Relaxed structures from a DFT study of these cases:
- an O vacancy near the interface of amorphous SiO2 on amorphous InGaZnO4
- an O vacancy with added F near the interface of amorphous SiO2 on amorphous InGaZnO4

They can include metastable forms and reference structures, such as a clean host or a free molecule. Learned potentials proposed many of the starting structures, and made any amorphous part.

A periodic cell (FGa20In20O149Si35Zn20, net moment 1 μB), relaxed in r2SCAN:
245
Lattice="11 0 0 0 11 0 0 0 26.3236" pbc="T T T"
O 4.744 10.323 0.045
Si 9.315 10.105 0.098
O 7.622 10.008 0.162
O 9.776 0.574 0.426
O 6.727 1.928 0.414
O 1.542 7.51 0.501
Zn 8.844 2.164 0.61
O 4.634 3.78 0.581
Zn 0.469 5.808 0.551
Ga 6.271 0.191 0.709
O 2.148 2.538 0.713
O 2.094 10.461 0.802
In 5.399 5.832 0.937
O 9.572 6.046 0.989
O 6.663 7.485 1.138
O 9.994 9.062 1.168
In 8.648 7.575 1.918
Ga 0.893 8.755 1.889
Zn 2.995 3.915 1.965
O 9.045 3.305 2.143
In 1.885 1.043 2.178
O 1.077 4.785 2.176
O 6.027 10.833 2.47
O 4.274 5.458 2.679
Zn 4.589 9.427 2.657
Ga 10.686 3.676 2.834
O 2.666 8.497 2.82
O 5.973 2.917 3.142
O 10.927 7.527 3.094
O 0.696 10.285 3.143
O 0.449 2.079 3.303
O 3.492 10.968 3.326
O 3.13 2.564 3.419
Zn 7.836 2.591 3.432
Zn 3.636 7.043 3.732
O 8.14 8.587 3.662
Ga 5.543 4.58 3.78
Zn 7.425 10.351 3.784
O 7 5.709 3.888
Zn 0.803 5.965 3.866
In 5.018 1.27 3.986
O 8.537 0.916 4.143
Ga 2.225 9.882 4.135
O 5.095 8.29 4.222
O 10.354 4.612 4.463
In 10.61 0.661 4.601
Zn 6.82 7.487 4.824
In 9.942 8.243 4.803
O 2.388 6.2 4.955
Ga 2.498 2.229 5.134
O 6.213 10.965 5.238
O 1.686 0.58 5.398
O 4.756 4.635 5.449
In 8.396 5.011 5.35
O 7.294 3.226 5.536
O 2.576 9.07 5.707
O 10.19 9.991 5.786
O 4.186 1.9 5.898
O 8.593 7.012 5.882
Zn 5.047 9.436 5.887
O 1.819 3.603 6.201
O 0.191 7.129 6.154
In 7.922 1.259 6.258
O 10.1 1.922 6.25
Zn 10.842 3.722 6.266
Ga 3.115 4.97 6.252
Ga 1.927 7.557 6.516
Ga 5.641 3.55 6.716
O 6.187 8.032 6.837
O 9.443 4.827 7.284
In 1.99 10.54 7.267
O 3.151 6.435 7.409
O 6.141 1.869 7.496
Ga 9.963 6.699 7.502
O 4.229 10.197 7.506
Ga 4.502 1.026 7.647
O 6.538 4.966 7.656
Zn 9.881 9.977 7.695
O 7.9 10.676 7.766
O 3.982 3.951 7.897
Zn 5.284 6.587 7.868
Ga 7.428 8.831 7.942
O 1.658 8.642 8.221
O 2.754 1.299 8.301
Zn 10.429 1.746 8.268
O 9.169 8.218 8.297
O 0.291 0.023 8.449
O 8.547 2.257 8.367
Ga 2.447 3.089 8.547
Ga 7.945 4.046 8.548
O 0.61 3.297 8.778
O 0.343 6.207 8.787
Ga 7.006 1.235 9.144
In 2.27 6.963 9.419
O 4.422 7.606 9.376
O 5.115 0.702 9.592
In 4.757 9.633 9.637
Ga 10.765 4.707 9.655
O 6.79 8.907 9.681
O 6.664 3.158 9.807
O 8.922 4.876 9.913
Zn 4.971 4.12 9.963
Zn 0.965 9.626 9.965
O 3.228 3.11 10.331
O 7.717 0.55 10.721
O 3.42 5.686 10.717
O 2.904 10.102 10.719
O 6.21 5.734 10.778
In 3.182 1.127 10.914
In 8.4 9.493 10.868
O 10.354 10.218 10.874
Ga 4.838 6.856 11.081
O 1.412 7.997 11.134
Ga 7.962 5.7 11.323
O 9.772 2.401 11.388
O 0.461 4.935 11.362
In 7.719 2.52 11.531
Zn 2.318 4.31 11.573
O 8.955 7.2 11.708
Ga 10.614 0.819 11.781
O 1.307 1.527 11.918
O 4.762 8.437 12.046
In 0.159 6.879 12.374
O 5.882 2.516 12.497
Zn 10.259 3.862 12.6
O 8.028 4.363 12.629
In 2.707 8.897 12.734
O 7.617 9.42 12.812
O 3.648 1.185 13.011
F 4.469 5.761 13.334
O 9.946 0.061 13.416
O 2.461 4.157 13.509
O 2.146 6.85 13.485
Ga 5.789 9.141 13.493
O 5.946 0.056 13.559
Si 5.15 1.48 13.553
Zn 8.538 7.864 13.576
Zn 7.932 0.164 13.669
O 10.301 5.513 13.729
O 10.414 8.385 13.698
O 1.387 10.153 13.759
In 1.885 2.016 13.927
Si 3.008 5.597 14.046
O 10.848 2.698 14.111
Si 10.85 9.879 14.143
O 8.213 2.023 14.231
In 6.715 3.655 14.295
O 6.673 7.719 14.408
O 4.117 9.188 14.497
O 5.241 2.309 14.912
Si 9.561 2.493 15.054
Si 9.792 5.434 15.245
O 6.333 5.241 15.427
O 9.076 3.991 15.549
O 8.652 6.587 15.47
O 3.306 5.657 15.62
Si 6.992 6.663 15.608
O 10.386 10.005 15.71
O 2.136 1.999 15.91
Si 4.1 9.672 16.063
O 0.062 5.61 16.199
O 9.869 1.527 16.299
O 5.442 10.556 16.266
O 2.787 10.505 16.471
O 7.951 10.793 16.516
Si 9.56 10.979 16.694
O 6.613 7.28 17.044
Si 2.494 0.993 17.088
O 4.422 3.742 17.088
Si 3.555 5.084 17.114
O 4.237 8.437 17.087
Si 6.54 0.181 17.254
O 6.343 1.783 17.424
Si 0.572 5.466 17.711
O 2.074 4.865 17.758
Si 5.244 7.468 17.893
O 3.804 1.397 17.975
Si 4.974 2.507 17.951
O 4.404 6.102 18.05
O 1.29 0.934 18.168
O 9.987 10.702 18.218
O 0.557 6.974 18.307
O 10.546 4.524 18.534
O 6.464 10.531 18.735
Si 10.979 0.688 19.05
O 10.105 2.027 19.305
O 5.752 8.07 19.317
O 5.342 3.055 19.438
O 2.591 8.098 19.612
Si 1.142 7.382 19.744
Si 10.333 3.537 19.797
Si 5.866 9.595 19.901
O 4.336 9.944 20.328
O 3.124 4.031 20.437
O 0.388 0.039 20.46
O 0.161 8.411 20.512
O 1.318 6.03 20.599
O 0.657 3.508 20.711
Si 4.699 3.832 20.684
O 9.085 4.057 20.707
O 5.302 5.327 20.883
Si 3.337 8.802 20.876
Si 1.774 4.577 21.109
Si 0.635 9.726 21.35
O 6.722 9.765 21.252
O 4.068 7.628 21.732
O 2.196 9.536 21.753
O 4.925 2.987 22.041
Si 5.042 6.386 22.078
Si 8.8 3.951 22.296
O 6.499 6.962 22.421
O 7.504 3.041 22.566
O 1.934 4.717 22.701
O 10.824 9.854 22.716
O 8.917 8.047 22.839
Si 6.744 10.358 22.779
O 6.057 0.82 22.872
Si 6.076 2.417 23.016
O 10.14 3.401 23.007
O 8.552 5.412 23.008
O 8.323 10.61 23.094
Si 7.874 6.886 23.224
O 4.395 5.557 23.341
Si 9.434 9.489 23.409
O 6.081 9.354 23.833
Si 2.936 5.071 23.903
O 5.734 2.865 24.536
Si 10.566 3.441 24.575
O 2.374 6.366 24.714
O 0.74 2.358 24.805
O 2.976 3.712 24.794
O 7.603 6.934 24.83
O 9.698 9.439 24.992
O 2.988 0.941 25.114
O 2.825 9.107 25.065
O 10.908 4.936 25.153
O 9.134 3.178 25.333
Si 2.245 2.386 25.422
In 6.198 8.464 25.642
In 8.706 5.272 25.652
Si 2.752 7.599 25.703
Si 3.145 10.495 25.887
Si 5.932 3.234 26.099
O 4.303 7.311 26.191
O 6.858 4.577 26.288

A periodic cell (FGa20In20O149Si35Zn20, net moment 1 μB), relaxed in r2SCAN:
245
Lattice="11 0 0 0 11 0 0 0 26.3236" pbc="T T T"
Si 9.32 10.097 0.105
O 4.746 10.312 0.051
O 7.628 10.002 0.16
O 9.782 0.565 0.443
O 6.732 1.921 0.41
O 1.543 7.498 0.502
Zn 8.844 2.155 0.617
O 4.64 3.771 0.579
Zn 0.469 5.796 0.566
Ga 6.277 0.184 0.705
O 2.147 2.529 0.711
O 2.09 10.454 0.79
In 5.409 5.825 0.937
O 9.569 6.026 1.003
O 6.674 7.478 1.145
O 9.995 9.046 1.169
In 8.657 7.564 1.934
Ga 0.892 8.741 1.891
Zn 2.996 3.909 1.955
In 1.871 1.03 2.17
O 9.047 3.264 2.173
O 1.071 4.767 2.189
O 6.033 10.831 2.465
Zn 4.584 9.423 2.636
O 4.279 5.447 2.672
O 2.659 8.488 2.814
Ga 10.686 3.657 2.854
O 5.993 2.909 3.147
O 10.923 7.508 3.094
O 0.699 10.284 3.127
O 0.467 2.071 3.343
O 3.486 10.96 3.3
O 3.142 2.563 3.406
Zn 7.846 2.546 3.467
Zn 3.638 7.036 3.717
O 8.16 8.588 3.683
Ga 5.545 4.57 3.776
Zn 7.391 10.332 3.809
O 7.005 5.697 3.888
Zn 0.794 5.946 3.885
In 5.004 1.266 3.962
Ga 2.224 9.878 4.13
O 8.547 0.866 4.192
O 5.102 8.282 4.189
O 10.347 4.584 4.484
In 10.622 0.635 4.628
Zn 6.815 7.475 4.816
In 9.958 8.221 4.817
O 2.398 6.192 4.943
Ga 2.495 2.244 5.115
O 6.159 10.961 5.231
O 1.725 0.582 5.377
O 4.756 4.646 5.446
In 8.391 5 5.352
O 7.286 3.205 5.559
O 2.616 9.053 5.692
O 10.505 9.902 5.807
O 4.199 1.943 5.881
O 8.592 7.006 5.888
Zn 5.011 9.415 5.872
O 0.203 7.051 6.144
O 1.811 3.601 6.202
Ga 3.11 4.968 6.246
In 7.904 1.243 6.297
O 10.097 1.879 6.289
Zn 10.829 3.683 6.295
Ga 1.927 7.551 6.5
Ga 5.62 3.53 6.7
O 6.164 8.001 6.806
In 1.93 10.519 7.236
O 9.419 4.807 7.291
O 3.155 6.431 7.404
O 6.104 1.839 7.52
Ga 9.983 6.662 7.512
O 4.214 10.191 7.505
Ga 4.447 1.02 7.6
O 8.026 10.541 7.557
O 6.51 4.948 7.657
Zn 9.924 9.903 7.666
O 3.959 3.938 7.9
Zn 5.261 6.585 7.855
Ga 7.452 8.781 7.875
O 2.707 1.289 8.233
O 1.635 8.621 8.196
Zn 10.365 1.697 8.314
O 9.178 8.154 8.317
O 8.48 2.248 8.387
Ga 2.404 3.067 8.524
Ga 7.937 4.064 8.542
O 0.275 10.995 8.486
O 0.564 3.265 8.765
O 0.362 6.162 8.788
Ga 6.849 1.386 9.234
In 2.268 6.96 9.41
O 4.409 7.619 9.374
O 5.027 0.738 9.622
O 6.783 8.972 9.603
In 4.737 9.65 9.606
Ga 10.762 4.679 9.671
O 6.614 3.222 9.85
Zn 4.897 4.173 9.911
O 8.919 4.849 9.929
Zn 0.949 9.635 9.976
O 3.169 3.097 10.309
O 7.66 0.603 10.698
O 3.459 5.663 10.694
O 2.885 10.103 10.723
O 6.242 5.796 10.76
In 8.366 9.561 10.813
In 3.172 1.129 10.94
O 10.333 10.23 10.905
Ga 4.85 6.877 11.075
O 1.407 7.99 11.123
Ga 7.973 5.716 11.329
O 9.775 2.399 11.415
O 0.465 4.93 11.371
In 7.731 2.559 11.565
Zn 2.323 4.313 11.57
O 8.983 7.199 11.706
Ga 10.617 0.819 11.822
O 1.307 1.526 11.955
O 4.758 8.45 12.047
In 0.148 6.885 12.373
O 5.894 2.52 12.522
Zn 10.28 3.866 12.621
O 8.026 4.389 12.649
In 2.704 8.899 12.729
O 7.603 9.444 12.76
O 3.657 1.194 13.031
F 4.47 5.777 13.329
O 9.943 0.062 13.453
O 2.47 4.164 13.507
O 2.147 6.854 13.479
Zn 8.534 7.899 13.536
Ga 5.787 9.154 13.49
O 5.954 0.064 13.595
Si 5.158 1.49 13.576
Zn 7.934 0.164 13.684
O 10.311 5.515 13.741
O 10.409 8.384 13.717
O 1.385 10.144 13.766
In 1.897 2.035 13.951
Si 3.013 5.606 14.044
O 10.855 2.702 14.132
O 8.217 2.034 14.236
Si 10.853 9.874 14.167
In 6.719 3.67 14.319
O 6.706 7.753 14.405
O 4.121 9.19 14.502
O 5.245 2.323 14.933
Si 9.562 2.499 15.067
Si 9.796 5.442 15.255
O 6.328 5.277 15.418
O 8.661 6.593 15.491
O 9.076 3.998 15.559
O 3.309 5.659 15.618
Si 7.007 6.69 15.607
O 10.403 10.005 15.736
O 2.14 2.02 15.933
Si 4.1 9.677 16.067
O 0.07 5.611 16.206
O 9.866 1.529 16.311
O 5.445 10.555 16.279
O 2.791 10.521 16.467
O 7.956 10.79 16.522
Si 9.565 10.98 16.708
O 6.611 7.312 17.037
Si 2.499 1.002 17.101
O 4.433 3.747 17.092
Si 3.564 5.088 17.114
O 4.224 8.444 17.094
Si 6.547 0.18 17.263
O 6.351 1.783 17.429
Si 0.583 5.468 17.717
O 2.085 4.868 17.761
Si 5.243 7.479 17.891
O 3.811 1.403 17.986
Si 4.984 2.511 17.955
O 4.416 6.107 18.046
O 1.294 0.931 18.179
O 9.986 10.707 18.234
O 0.571 6.977 18.312
O 10.557 4.527 18.542
O 6.473 10.534 18.746
Si 10.984 0.691 19.062
O 10.111 2.032 19.314
O 5.753 8.073 19.318
O 5.356 3.061 19.44
O 2.604 8.099 19.622
Si 1.155 7.384 19.75
Si 10.341 3.542 19.805
Si 5.874 9.595 19.909
O 4.347 9.947 20.342
O 3.131 4.028 20.435
O 0.395 0.042 20.472
O 0.172 8.413 20.516
O 1.329 6.03 20.603
O 0.665 3.509 20.718
Si 4.707 3.833 20.686
O 9.093 4.063 20.714
O 5.305 5.329 20.888
Si 3.348 8.803 20.887
Si 1.784 4.576 21.111
O 6.734 9.757 21.258
Si 0.644 9.726 21.357
O 4.076 7.629 21.745
O 2.205 9.537 21.762
O 4.931 2.983 22.04
Si 5.05 6.385 22.087
Si 8.807 3.95 22.302
O 6.508 6.959 22.426
O 7.509 3.039 22.566
O 1.948 4.714 22.703
O 10.832 9.852 22.723
O 8.926 8.044 22.846
Si 6.752 10.353 22.785
O 6.065 0.816 22.87
Si 6.082 2.413 23.015
O 10.144 3.397 23.014
O 8.559 5.409 23.02
O 8.331 10.606 23.101
Si 7.882 6.884 23.231
O 4.407 5.552 23.349
Si 9.443 9.486 23.416
O 6.088 9.351 23.84
Si 2.947 5.063 23.907
O 5.739 2.86 24.534
Si 10.571 3.433 24.582
O 2.383 6.355 24.72
O 0.746 2.348 24.802
O 2.983 3.701 24.795
O 7.609 6.933 24.837
O 9.709 9.438 24.998
O 2.998 0.933 25.111
O 2.833 9.095 25.063
O 10.914 4.928 25.16
O 9.142 3.169 25.343
Si 2.25 2.375 25.42
In 6.205 8.458 25.649
In 8.713 5.266 25.654
Si 2.756 7.589 25.707
Si 3.148 10.486 25.883
Si 5.937 3.227 26.097
O 4.309 7.305 26.199
O 6.864 4.57 26.285

A periodic cell (FGa20In20O149Si35Zn20, charge +1), relaxed in r2SCAN:
245
Lattice="11 0 0 0 11 0 0 0 26.3236" pbc="T T T"
Si 9.31 10.11 0.096
O 4.726 10.311 0.087
O 7.616 10.004 0.171
O 9.767 0.576 0.444
O 6.713 1.925 0.424
Zn 0.463 5.811 0.546
O 1.543 7.507 0.514
Zn 8.832 2.165 0.6
O 4.629 3.789 0.585
Ga 6.265 0.186 0.718
O 2.144 2.539 0.719
O 2.07 10.448 0.817
In 5.399 5.832 0.927
O 9.562 6.05 0.987
O 6.654 7.491 1.144
O 9.996 9.067 1.164
In 8.642 7.587 1.9
Ga 0.898 8.77 1.879
Zn 3.003 3.911 1.961
O 9.047 3.3 2.137
In 1.884 1.048 2.179
O 1.079 4.788 2.178
O 6.029 10.839 2.485
O 4.286 5.466 2.68
Zn 4.585 9.439 2.651
Ga 10.683 3.684 2.828
O 2.674 8.505 2.824
O 10.933 7.544 3.093
O 5.973 2.917 3.151
O 0.693 10.287 3.162
O 0.457 2.091 3.315
O 3.489 10.973 3.336
O 3.146 2.552 3.411
Zn 7.835 2.602 3.422
Zn 3.649 7.049 3.726
O 8.136 8.589 3.651
Ga 5.548 4.582 3.783
Zn 0.809 5.975 3.849
Zn 7.431 10.358 3.793
O 7.001 5.717 3.896
In 5.017 1.271 4.001
O 8.53 0.933 4.145
Ga 2.229 9.884 4.141
O 5.099 8.305 4.228
O 10.314 4.65 4.43
In 10.605 0.665 4.595
Zn 6.818 7.496 4.817
In 9.939 8.255 4.789
O 2.387 6.233 4.949
Ga 2.486 2.226 5.119
O 6.222 10.971 5.256
O 1.672 0.578 5.419
O 4.76 4.65 5.442
In 8.374 5.02 5.372
O 7.288 3.235 5.538
O 2.598 9.091 5.718
O 10.085 10.017 5.77
O 4.159 1.859 5.914
O 8.598 7.021 5.885
Zn 5.049 9.44 5.899
O 1.763 3.644 6.048
O 10.107 1.942 6.229
Zn 10.831 3.745 6.194
Ga 3.091 4.959 6.235
O 0.195 7.182 6.152
In 7.926 1.281 6.259
Ga 1.944 7.566 6.495
Ga 5.613 3.571 6.743
O 6.189 8.031 6.848
O 9.472 4.834 7.28
In 2.033 10.564 7.285
O 3.142 6.447 7.402
O 6.145 1.905 7.522
Ga 9.969 6.717 7.486
O 4.24 10.2 7.531
Ga 4.533 1.026 7.679
O 6.559 4.961 7.659
Zn 9.891 10.007 7.692
O 3.899 3.96 7.757
O 7.879 10.695 7.791
Zn 5.282 6.544 7.867
Ga 7.435 8.833 7.942
Zn 10.492 1.8 8.228
O 1.672 8.667 8.226
O 8.588 2.251 8.335
O 9.183 8.244 8.284
O 0.311 0.054 8.419
O 2.803 1.315 8.418
Ga 7.949 4.024 8.559
Ga 2.545 3.13 8.652
O 0.699 3.322 8.818
O 0.342 6.236 8.776
Ga 7.071 1.194 9.144
In 2.269 6.985 9.408
O 4.467 7.559 9.38
O 5.18 0.662 9.61
Ga 10.771 4.729 9.628
O 6.823 8.868 9.691
In 4.796 9.594 9.669
O 6.79 3.094 9.856
O 8.923 4.91 9.893
Zn 0.97 9.613 9.943
O 3.354 3.139 10.422
O 7.779 0.501 10.729
Zn 5.207 3.811 10.688
O 2.927 10.074 10.704
O 3.28 5.797 10.824
O 10.365 10.2 10.84
In 3.174 1.098 10.873
In 8.426 9.438 10.892
O 6.154 5.613 10.979
Ga 4.801 6.809 11.097
O 1.389 8.02 11.137
O 9.843 2.398 11.344
O 0.442 4.949 11.348
Ga 7.969 5.666 11.341
In 7.816 2.421 11.593
Zn 2.291 4.328 11.585
Ga 10.639 0.794 11.746
O 8.919 7.193 11.715
O 1.328 1.51 11.884
O 4.776 8.431 12.021
O 5.825 2.578 12.338
In 0.17 6.883 12.379
Zn 10.295 3.863 12.584
O 8.069 4.315 12.63
In 2.709 8.883 12.722
O 7.621 9.405 12.829
O 3.651 1.219 12.975
F 4.445 5.756 13.343
O 9.954 0.059 13.382
O 5.96 0.108 13.454
Si 5.161 1.53 13.462
O 2.434 4.16 13.517
O 2.128 6.862 13.508
Ga 5.785 9.159 13.473
Zn 8.532 7.848 13.605
Zn 7.942 0.12 13.705
O 10.299 5.518 13.72
O 10.406 8.39 13.679
O 1.389 10.156 13.738
In 1.891 2.003 13.91
O 10.861 2.697 14.089
Si 2.985 5.599 14.058
Si 10.853 9.881 14.125
O 8.228 2.009 14.153
In 6.795 3.702 14.323
O 6.654 7.754 14.439
O 4.118 9.22 14.46
O 5.312 2.365 14.81
Si 9.564 2.481 15.01
Si 9.782 5.429 15.232
O 6.311 5.272 15.425
O 8.641 6.585 15.449
O 9.038 3.979 15.487
O 3.284 5.657 15.627
Si 6.979 6.688 15.624
O 10.373 10.014 15.685
O 2.155 1.984 15.887
Si 4.101 9.677 16.039
O 0.039 5.569 16.201
O 5.436 10.581 16.217
O 9.848 1.53 16.265
O 2.783 10.492 16.465
O 7.936 10.802 16.481
Si 9.547 10.982 16.676
O 4.264 8.433 17.044
Si 2.487 0.982 17.079
O 4.413 3.736 17.075
Si 3.543 5.078 17.118
O 6.629 7.274 17.076
Si 6.524 0.186 17.233
O 6.325 1.789 17.4
Si 0.561 5.448 17.717
O 2.062 4.846 17.759
Si 5.239 7.467 17.894
O 3.794 1.391 17.968
Si 4.96 2.507 17.953
O 4.394 6.104 18.044
O 1.268 0.934 18.138
O 9.967 10.708 18.198
O 0.552 6.963 18.294
O 10.53 4.515 18.54
O 6.439 10.525 18.706
Si 10.966 0.685 19.037
O 10.093 2.023 19.301
O 5.727 8.076 19.319
O 5.33 3.053 19.436
O 2.581 8.093 19.602
Si 1.133 7.374 19.734
Si 10.321 3.53 19.806
Si 5.843 9.605 19.893
O 4.313 9.952 20.317
O 0.383 0.026 20.437
O 3.113 4.021 20.441
O 0.147 8.4 20.5
O 1.31 6.021 20.587
O 0.647 3.499 20.715
Si 4.69 3.831 20.686
O 9.074 4.052 20.715
O 5.288 5.329 20.879
Si 3.323 8.801 20.867
Si 1.763 4.571 21.11
O 6.698 9.783 21.244
Si 0.621 9.716 21.337
O 4.06 7.633 21.727
O 2.179 9.526 21.747
O 4.923 2.991 22.044
Si 5.03 6.388 22.074
Si 8.794 3.947 22.304
O 6.489 6.96 22.422
O 7.501 3.033 22.577
O 1.922 4.72 22.703
O 10.804 9.856 22.7
O 8.905 8.043 22.847
Si 6.724 10.361 22.778
O 6.039 0.822 22.888
Si 6.069 2.419 23.022
O 10.139 3.403 23.011
O 8.54 5.406 23.027
O 8.304 10.606 23.093
Si 7.861 6.883 23.227
O 4.383 5.561 23.34
Si 9.421 9.49 23.403
O 6.061 9.356 23.835
Si 2.928 5.065 23.902
O 5.728 2.874 24.543
Si 10.561 3.437 24.578
O 2.368 6.352 24.732
O 0.732 2.351 24.816
O 2.97 3.703 24.793
O 7.585 6.933 24.835
O 9.691 9.452 24.988
O 2.981 0.932 25.137
O 2.818 9.101 25.077
O 10.901 4.931 25.163
O 9.124 3.178 25.33
Si 2.238 2.381 25.426
In 8.701 5.271 25.642
In 6.193 8.463 25.637
Si 2.748 7.59 25.709
Si 3.131 10.485 25.903
Si 5.927 3.234 26.104
O 4.302 7.309 26.195
O 6.861 4.572 26.308

A periodic cell (FGa20In20O149Si35Zn20, charge +1), relaxed in r2SCAN:
245
Lattice="11 0 0 0 11 0 0 0 26.3236" pbc="T T T"
Si 9.324 10.107 0.109
O 4.732 10.297 0.097
O 7.63 9.996 0.176
O 6.725 1.918 0.42
O 9.775 0.57 0.482
O 1.552 7.489 0.514
Zn 8.838 2.163 0.618
O 4.644 3.777 0.587
Zn 0.464 5.797 0.567
Ga 6.278 0.18 0.711
O 2.153 2.523 0.722
O 2.069 10.433 0.803
In 5.416 5.822 0.928
O 9.561 6.027 1.002
O 6.665 7.486 1.155
O 10.008 9.05 1.165
In 8.655 7.581 1.907
Ga 0.909 8.755 1.875
Zn 3.008 3.904 1.952
In 1.869 1.028 2.173
O 9.058 3.258 2.187
O 1.077 4.765 2.195
O 6.041 10.836 2.477
Zn 4.588 9.429 2.625
O 4.297 5.452 2.676
O 2.682 8.493 2.816
Ga 10.697 3.655 2.861
O 10.948 7.515 3.089
O 0.707 10.284 3.139
O 6.004 2.904 3.162
O 3.489 10.967 3.302
O 0.485 2.076 3.364
O 3.156 2.57 3.415
Zn 7.854 2.537 3.468
Zn 3.655 7.04 3.718
O 8.171 8.59 3.669
Ga 5.55 4.566 3.779
Zn 7.4 10.332 3.812
O 7.011 5.691 3.898
Zn 0.81 5.95 3.876
In 5.009 1.264 3.967
Ga 2.235 9.875 4.131
O 8.555 0.865 4.207
O 5.117 8.289 4.194
O 10.354 4.587 4.489
In 10.633 0.635 4.635
Zn 6.828 7.477 4.809
In 9.971 8.219 4.798
O 2.411 6.194 4.943
Ga 2.504 2.243 5.118
O 6.168 10.963 5.238
O 1.734 0.582 5.39
O 4.765 4.646 5.449
In 8.398 4.998 5.351
O 7.296 3.207 5.569
O 2.627 9.055 5.694
O 10.493 9.899 5.798
O 4.209 1.942 5.89
O 8.603 7.005 5.867
Zn 5.026 9.415 5.879
O 0.213 7.056 6.133
O 1.82 3.603 6.2
Ga 3.12 4.969 6.248
In 7.915 1.248 6.305
O 10.108 1.882 6.293
Zn 10.84 3.685 6.295
Ga 1.936 7.551 6.495
Ga 5.623 3.53 6.706
O 6.18 8.002 6.816
In 1.952 10.518 7.242
O 9.427 4.811 7.283
O 3.166 6.436 7.402
O 6.114 1.843 7.529
Ga 9.995 6.662 7.499
O 4.227 10.189 7.513
Ga 4.461 1.018 7.61
O 8.039 10.542 7.555
O 6.514 4.95 7.661
Zn 9.938 9.9 7.663
O 3.963 3.943 7.896
Zn 5.27 6.588 7.864
Ga 7.463 8.788 7.884
O 2.719 1.291 8.239
O 1.637 8.623 8.188
Zn 10.375 1.7 8.317
O 9.188 8.151 8.298
O 8.49 2.251 8.384
Ga 2.416 3.07 8.524
Ga 7.94 4.065 8.548
O 0.287 10.996 8.476
O 0.576 3.271 8.761
O 0.378 6.159 8.768
Ga 6.859 1.393 9.244
In 2.272 6.973 9.406
O 4.416 7.625 9.375
O 5.037 0.736 9.624
O 6.799 8.977 9.611
In 4.75 9.65 9.628
Ga 10.766 4.686 9.662
O 6.631 3.224 9.857
Zn 4.914 4.169 9.941
O 8.925 4.876 9.912
Zn 0.947 9.645 9.981
O 3.181 3.103 10.306
O 7.665 0.601 10.7
O 3.448 5.671 10.683
O 2.884 10.11 10.71
O 6.229 5.793 10.751
In 8.365 9.56 10.849
In 3.168 1.133 10.938
O 10.326 10.245 10.887
Ga 4.84 6.876 11.084
O 1.404 7.998 11.112
Ga 7.966 5.719 11.322
O 9.774 2.413 11.391
O 0.465 4.943 11.358
In 7.731 2.545 11.594
Zn 2.319 4.317 11.566
O 8.963 7.213 11.697
Ga 10.609 0.832 11.817
O 1.301 1.537 11.938
O 4.755 8.465 12.029
In 0.146 6.895 12.37
O 5.875 2.53 12.507
Zn 10.275 3.878 12.609
O 8.02 4.397 12.639
In 2.7 8.905 12.737
O 7.604 9.444 12.788
O 3.647 1.197 13.021
F 4.464 5.79 13.305
O 9.93 0.068 13.437
O 2.468 4.171 13.495
O 2.145 6.861 13.463
Ga 5.777 9.159 13.494
O 5.944 0.069 13.575
Si 5.149 1.494 13.565
Zn 8.528 7.885 13.554
Zn 7.923 0.154 13.739
O 10.309 5.524 13.729
O 10.404 8.393 13.698
O 1.374 10.158 13.743
In 1.89 2.039 13.945
Si 3.01 5.613 14.036
O 10.846 2.707 14.109
O 8.212 2.044 14.206
Si 10.843 9.883 14.153
In 6.71 3.674 14.325
O 6.671 7.741 14.387
O 4.105 9.195 14.49
O 5.24 2.322 14.923
Si 9.555 2.507 15.049
Si 9.785 5.451 15.243
O 6.311 5.276 15.418
O 9.062 4.005 15.534
O 8.641 6.603 15.453
O 3.31 5.664 15.605
Si 6.984 6.692 15.599
O 10.389 10.013 15.719
O 2.129 2.025 15.923
Si 4.086 9.681 16.062
O 0.046 5.622 16.205
O 9.853 1.537 16.289
O 5.436 10.555 16.263
O 2.777 10.527 16.453
O 7.942 10.803 16.488
Si 9.553 10.989 16.695
O 6.6 7.32 17.026
Si 2.484 1.006 17.094
O 4.421 3.745 17.082
Si 3.555 5.089 17.106
O 4.213 8.445 17.085
Si 6.534 0.181 17.252
O 6.335 1.782 17.421
O 2.073 4.871 17.742
Si 0.57 5.472 17.715
Si 5.232 7.482 17.886
O 3.796 1.405 17.98
Si 4.969 2.513 17.953
O 4.408 6.108 18.035
O 1.272 0.936 18.162
O 9.964 10.718 18.221
O 0.563 6.977 18.315
O 10.549 4.526 18.539
O 6.471 10.528 18.732
Si 10.966 0.696 19.055
O 10.095 2.036 19.314
O 5.745 8.074 19.312
O 5.343 3.065 19.435
O 2.599 8.09 19.625
Si 10.335 3.544 19.807
Si 1.146 7.38 19.755
Si 5.866 9.596 19.901
O 4.338 9.949 20.328
O 3.127 4.039 20.437
O 0.384 0.041 20.458
O 0.165 8.412 20.518
O 1.313 6.028 20.612
O 0.662 3.503 20.716
Si 4.703 3.841 20.683
O 9.095 4.075 20.724
O 5.304 5.337 20.886
Si 3.342 8.806 20.884
Si 1.776 4.574 21.114
O 6.719 9.758 21.257
Si 0.638 9.73 21.351
O 4.077 7.638 21.749
O 2.199 9.543 21.756
O 4.932 2.995 22.041
Si 5.046 6.39 22.086
Si 8.809 3.953 22.31
O 6.505 6.96 22.439
O 7.511 3.044 22.576
O 1.94 4.703 22.709
O 10.826 9.862 22.718
Si 6.741 10.359 22.781
O 6.057 0.823 22.869
O 8.924 8.047 22.862
Si 6.081 2.42 23.013
O 10.148 3.399 23.022
O 8.559 5.408 23.049
O 8.32 10.609 23.1
Si 7.879 6.888 23.239
O 4.401 5.554 23.348
Si 9.44 9.497 23.413
Si 2.946 5.052 23.906
O 6.074 9.368 23.85
O 5.739 2.862 24.538
Si 10.574 3.427 24.588
O 2.383 6.336 24.735
O 0.745 2.34 24.819
O 2.986 3.69 24.8
O 7.604 6.938 24.849
O 9.711 9.466 24.998
O 2.996 0.92 25.136
O 2.833 9.084 25.075
O 10.915 4.921 25.175
O 9.141 3.167 25.347
Si 2.251 2.368 25.427
In 8.715 5.266 25.639
In 6.204 8.457 25.643
Si 2.76 7.575 25.71
Si 3.14 10.471 25.9
Si 5.939 3.226 26.098
O 4.314 7.298 26.202
O 6.872 4.565 26.298
